Relaxed surfaces of CoAl4Fe2Mn (P4/mmm)

Miller indices refer to the conventional cell with roughly a = 2.8 Å, c = 13.4 Å. A slab's termination, or an adsorbate's site, needn't be the most stable one. Unless it was free, the lattice is the bulk crystal's, which may come from another functional.

A (001) slab (4 Al, 1 Co, 2 Fe and 1 Mn atoms, net moment 0.7 μB), relaxed in r2SCAN with the first 4 atoms held:
8
Lattice="2.7423 0 0 0 2.7423 0 0 0 26.0002" pbc="T T F"
Al 1.371 1.371 10.636
Co 0 0 12.1
Al 1.371 1.371 13.564
Fe 0 0 15.291
Al 1.371 1.371 7.301
Fe 0 0 8.95
Al 1.371 1.371 17.052
Mn 0 0 18.854

A (104) slab (24 Al, 6 Co, 12 Fe and 6 Mn atoms, net moment 6.2 μB), relaxed in r2SCAN:
48
Lattice="2.7423 0 0 0 17.4104 0 0 0 25.2124" pbc="T T F"
Al 1.371 15.946 6.928
Al 1.371 2.864 7.113
Al 1.371 7.58 7.216
Co 0 13.964 7.236
Fe 0 0.667 7.347
Mn 0 5.245 7.251
Al 1.371 11.953 7.268
Fe 0 9.736 7.575
Al 1.371 14.218 9.166
Fe 0 16.438 9.25
Al 1.371 1.292 9.382
Mn 0 3.566 9.443
Co 0 12.223 9.371
Al 1.371 5.86 9.499
Fe 0 8.071 9.511
Al 1.371 10.273 9.601
Fe 0 14.707 11.343
Al 1.371 12.506 11.359
Al 1.371 16.931 11.44
Mn 0 1.819 11.573
Co 0 10.502 11.56
Al 1.371 4.093 11.656
Fe 0 6.3 11.688
Al 1.371 8.489 11.679
Al 1.371 10.782 13.533
Fe 0 12.971 13.524
Mn 0 0.041 13.639
Al 1.371 15.178 13.556
Co 0 8.769 13.652
Al 1.371 2.34 13.772
Fe 0 4.564 13.869
Al 1.371 6.765 13.853
Al 1.371 8.998 15.612
Fe 0 11.2 15.702
Al 1.371 13.411 15.714
Al 1.371 0.569 15.831
Co 0 7.048 15.842
Mn 0 15.705 15.769
Fe 0 2.833 15.962
Al 1.371 5.053 16.047
Fe 0 9.535 17.638
Fe 0 1.193 17.865
Al 1.371 7.318 17.944
Co 0 5.307 17.977
Al 1.371 11.691 17.996
Mn 0 14.026 17.961
Al 1.371 16.407 18.099
Al 1.371 3.325 18.285

A (110) slab (24 Al, 6 Co, 12 Fe and 6 Mn atoms, net moment 12.8 μB), relaxed in r2SCAN:
48
Lattice="3.8782 0 0 0 13.5203 0 0 0 23.9755" pbc="T T F"
Al 0 1.448 7.039
Al 0 12.072 7.039
Co 1.939 0 7.105
Al 0 4.89 7.07
Mn 1.939 6.76 7.066
Al 0 8.63 7.07
Fe 1.939 3.19 7.327
Fe 1.939 10.33 7.327
Co 0 0 9.102
Al 1.939 1.403 9.06
Fe 0 3.168 9.071
Al 1.939 4.989 9.074
Mn 0 6.76 9.055
Al 1.939 8.532 9.074
Fe 0 10.352 9.071
Al 1.939 12.117 9.06
Co 1.939 0 11.032
Al 0 1.466 11.026
Fe 1.939 3.179 10.966
Al 0 4.934 11.022
Mn 1.939 6.76 11.035
Al 0 8.586 11.022
Fe 1.939 10.341 10.966
Al 0 12.055 11.026
Co 0 0 12.944
Al 1.939 1.466 12.949
Mn 0 6.76 12.94
Al 1.939 12.055 12.949
Fe 0 3.179 13.009
Al 1.939 4.934 12.954
Al 1.939 8.586 12.954
Fe 0 10.341 13.009
Co 1.939 0 14.874
Al 0 1.403 14.915
Fe 1.939 3.168 14.904
Al 0 4.989 14.901
Mn 1.939 6.76 14.921
Al 0 8.532 14.901
Fe 1.939 10.352 14.904
Al 0 12.117 14.915
Fe 0 3.19 16.649
Fe 0 10.33 16.649
Co 0 0 16.871
Al 1.939 1.448 16.937
Al 1.939 4.89 16.905
Mn 0 6.76 16.91
Al 1.939 8.63 16.905
Al 1.939 12.072 16.937

A (103) slab (20 Al, 5 Co, 10 Fe and 5 Mn atoms, net moment 6.3 μB), relaxed in r2SCAN with the first 15 atoms held:
40
Lattice="2.7423 0 0 0 15.8265 0 0 0 25.7198" pbc="T T F"
Al 1.371 6.6 10.829
Mn 0 4.35 11.064
Al 1.371 2.099 11.3
Fe 0 15.702 11.552
Al 1.371 13.514 11.825
Co 0 11.55 12.236
Al 1.371 9.587 12.646
Fe 0 7.398 12.919
Al 1.371 5.175 13.171
Mn 0 2.924 13.407
Al 1.371 0.674 13.643
Fe 0 14.276 13.894
Al 1.371 12.088 14.168
Co 0 10.125 14.578
Al 1.371 8.161 14.989
Al 1.371 0.545 7.215
Co 0 14.454 7.602
Al 1.371 12.452 7.825
Al 1.371 8.069 8.335
Fe 0 10.261 8.403
Mn 0 5.77 8.676
Al 1.371 3.451 8.831
Fe 0 1.32 9.235
Al 1.371 14.94 9.492
Co 0 12.976 9.878
Al 1.371 11.058 10.334
Fe 0 8.839 10.547
Fe 0 5.978 15.305
Al 1.371 3.724 15.484
Mn 0 1.478 15.753
Al 1.371 15.025 15.998
Fe 0 12.805 16.25
Al 1.371 10.518 16.534
Co 0 8.595 16.903
Fe 0 4.597 17.41
Al 1.371 6.739 17.54
Al 1.371 2.487 17.97
Mn 0 0.152 18.136
Fe 0 11.558 18.379
Al 1.371 13.706 18.487
